Relaxed structures: HgGa2Po4

In HgGa2Po4, one Ga atom in 10 (site 1 of 2) was replaced by Si, Zn or Pb. All runs used one cell of 35 atoms, in which the atoms and the lattice relaxed.

HgGa2Po4 (I-4), relaxed in r2SCAN:
{"group": "I-4", "cell": {"a": 6.375, "c": 12.25}, "sites": [["Ga", "2b", 0, 0, 0.5], ["Ga", "2c", 0, 0.5, 0.25], ["Hg", "2a", 0, 0, 0], ["Po", "8g", 0.2207, 0.7477, 0.64]]}

HgGa2Po4 (I-4), relaxed in PBEsol:
{"group": "I-4", "cell": {"a": 6.257, "c": 12.174}, "sites": [["Ga", "2b", 0, 0, 0.5], ["Ga", "2c", 0, 0.5, 0.25], ["Hg", "2a", 0, 0, 0], ["Po", "8g", 0.2146, 0.7391, 0.6425]]}

HgGa2Po4 (I-4), relaxed in HSE06:
{"group": "I-4", "cell": {"a": 6.349, "c": 12.269}, "sites": [["Ga", "2b", 0, 0, 0.5], ["Ga", "2c", 0, 0.5, 0.25], ["Hg", "2a", 0, 0, 0], ["Po", "8g", 0.2203, 0.7468, 0.6401]]}

Si substituting for Ga (site 1 of 2) in HgGa2Po4 (I-4), 1 in 10, relaxed in r2SCAN:
{"group": "I-4", "cell": {"a": 14.349, "c": 12.158}, "sites": [["Ga", "2d", 0, 0.5, 0.75], ["Ga", "8g", 0.0995, 0.7001, 0.0001], ["Ga", "8g", 0.1017, 0.1982, 0.2498], ["Hg", "2a", 0, 0, 0], ["Hg", "8g", 0.1024, 0.695, 0.5032], ["Po", "8g", 0.038, 0.3548, 0.143], ["Po", "8g", 0.0419, 0.8387, 0.8597], ["Po", "8g", 0.0543, 0.8616, 0.3655], ["Po", "8g", 0.0616, 0.344, 0.6402], ["Po", "8g", 0.237, 0.757, 0.1421], ["Si", "2b", 0, 0, 0.5]]}

Si substituting for Ga (site 1 of 2) in HgGa2Po4 (I-4), 1 in 10, relaxed in PBEsol:
{"group": "I-4", "cell": {"a": 13.995, "c": 12.147}, "sites": [["Ga", "2d", 0, 0.5, 0.75], ["Ga", "8g", 0.099, 0.6996, 0.0002], ["Ga", "8g", 0.1022, 0.1991, 0.2491], ["Hg", "2a", 0, 0, 0], ["Hg", "8g", 0.1019, 0.6976, 0.5031], ["Po", "8g", 0.0372, 0.8378, 0.8571], ["Po", "8g", 0.0387, 0.361, 0.1444], ["Po", "8g", 0.06, 0.8632, 0.3606], ["Po", "8g", 0.0623, 0.3387, 0.643], ["Po", "8g", 0.2354, 0.7626, 0.145], ["Si", "2b", 0, 0, 0.5]]}

Si substituting for Ga (site 1 of 2) in HgGa2Po4 (I-4), 1 in 10, relaxed in HSE06:
{"group": "I-4", "cell": {"a": 14.235, "c": 12.228}, "sites": [["Ga", "2d", 0, 0.5, 0.75], ["Ga", "8g", 0.0991, 0.6999, 0.0006], ["Ga", "8g", 0.1025, 0.1979, 0.2499], ["Hg", "2a", 0, 0, 0], ["Hg", "8g", 0.1022, 0.6954, 0.5034], ["Po", "8g", 0.0386, 0.355, 0.1442], ["Po", "8g", 0.0412, 0.8381, 0.8591], ["Po", "8g", 0.0549, 0.8629, 0.3649], ["Po", "8g", 0.0619, 0.3436, 0.6409], ["Po", "8g", 0.2366, 0.7586, 0.1429], ["Si", "2b", 0, 0, 0.5]]}

Zn substituting for Ga (site 1 of 2) in HgGa2Po4 (I-4), 1 in 10, relaxed in r2SCAN:
{"group": "I-4", "cell": {"a": 14.196, "c": 12.28}, "sites": [["Ga", "2d", 0, 0.5, 0.75], ["Ga", "8g", 0.0982, 0.2012, 0.2502], ["Ga", "8g", 0.1004, 0.7003, 0.0001], ["Hg", "2a", 0, 0, 0], ["Hg", "8g", 0.0998, 0.7037, 0.498], ["Po", "8g", 0.0389, 0.3586, 0.1383], ["Po", "8g", 0.0434, 0.839, 0.8596], ["Po", "8g", 0.0565, 0.8623, 0.3591], ["Po", "8g", 0.0612, 0.3422, 0.6399], ["Po", "8g", 0.2394, 0.7574, 0.1402], ["Zn", "2b", 0, 0, 0.5]]}

Zn substituting for Ga (site 1 of 2) in HgGa2Po4 (I-4), 1 in 10, relaxed in PBEsol:
{"group": "I-4", "cell": {"a": 13.917, "c": 12.21}, "sites": [["Ga", "2d", 0, 0.5, 0.75], ["Ga", "8g", 0.0983, 0.2007, 0.2505], ["Ga", "8g", 0.1004, 0.7003, 0.0005], ["Hg", "2a", 0, 0, 0], ["Hg", "8g", 0.1001, 0.7032, 0.4982], ["Po", "8g", 0.0381, 0.3632, 0.1413], ["Po", "8g", 0.0383, 0.8381, 0.8575], ["Po", "8g", 0.0611, 0.8637, 0.3575], ["Po", "8g", 0.062, 0.3375, 0.642], ["Po", "8g", 0.2375, 0.2387, 0.8572], ["Zn", "2b", 0, 0, 0.5]]}

Pb substituting for Ga (site 1 of 2) in HgGa2Po4 (I-4), 1 in 10, relaxed in r2SCAN:
{"group": "I-4", "cell": {"a": 14.35, "c": 12.347}, "sites": [["Ga", "2d", 0, 0.5, 0.75], ["Ga", "8g", 0.0971, 0.2064, 0.2429], ["Ga", "8g", 0.1013, 0.6988, 0.9981], ["Hg", "2a", 0, 0, 0], ["Hg", "8g", 0.0966, 0.7018, 0.5035], ["Pb", "2b", 0, 0, 0.5], ["Po", "8g", 0.038, 0.3614, 0.1323], ["Po", "8g", 0.0485, 0.8405, 0.8613], ["Po", "8g", 0.0623, 0.3427, 0.6438], ["Po", "8g", 0.0646, 0.8478, 0.3415], ["Po", "8g", 0.2404, 0.7515, 0.1385]]}

Pb substituting for Ga (site 1 of 2) in HgGa2Po4 (I-4), 1 in 10, relaxed in PBEsol:
{"group": "I-4", "cell": {"a": 14.068, "c": 12.253}, "sites": [["Ga", "2d", 0, 0.5, 0.75], ["Ga", "8g", 0.0966, 0.2055, 0.2432], ["Ga", "8g", 0.1012, 0.6986, 0.9984], ["Hg", "2a", 0, 0, 0], ["Hg", "8g", 0.0965, 0.7025, 0.5022], ["Pb", "2b", 0, 0, 0.5], ["Po", "8g", 0.0373, 0.3661, 0.1357], ["Po", "8g", 0.0438, 0.8396, 0.8591], ["Po", "8g", 0.0629, 0.3377, 0.6459], ["Po", "8g", 0.0698, 0.8498, 0.3386], ["Po", "8g", 0.2401, 0.7553, 0.1408]]}

Pb substituting for Ga (site 1 of 2) in HgGa2Po4 (I-4), 1 in 10, relaxed in HSE06:
{"group": "I-4", "cell": {"a": 14.364, "c": 12.247}, "sites": [["Ga", "2d", 0, 0.5, 0.75], ["Ga", "8g", 0.0979, 0.2049, 0.2439], ["Ga", "8g", 0.1012, 0.6998, 0.999], ["Hg", "2a", 0, 0, 0], ["Hg", "8g", 0.0961, 0.6984, 0.5036], ["Pb", "2b", 0, 0, 0.5], ["Po", "8g", 0.0376, 0.3597, 0.1342], ["Po", "8g", 0.0477, 0.8403, 0.8615], ["Po", "8g", 0.0631, 0.3436, 0.6433], ["Po", "8g", 0.0641, 0.8483, 0.3444], ["Po", "8g", 0.2406, 0.7521, 0.1389]]}
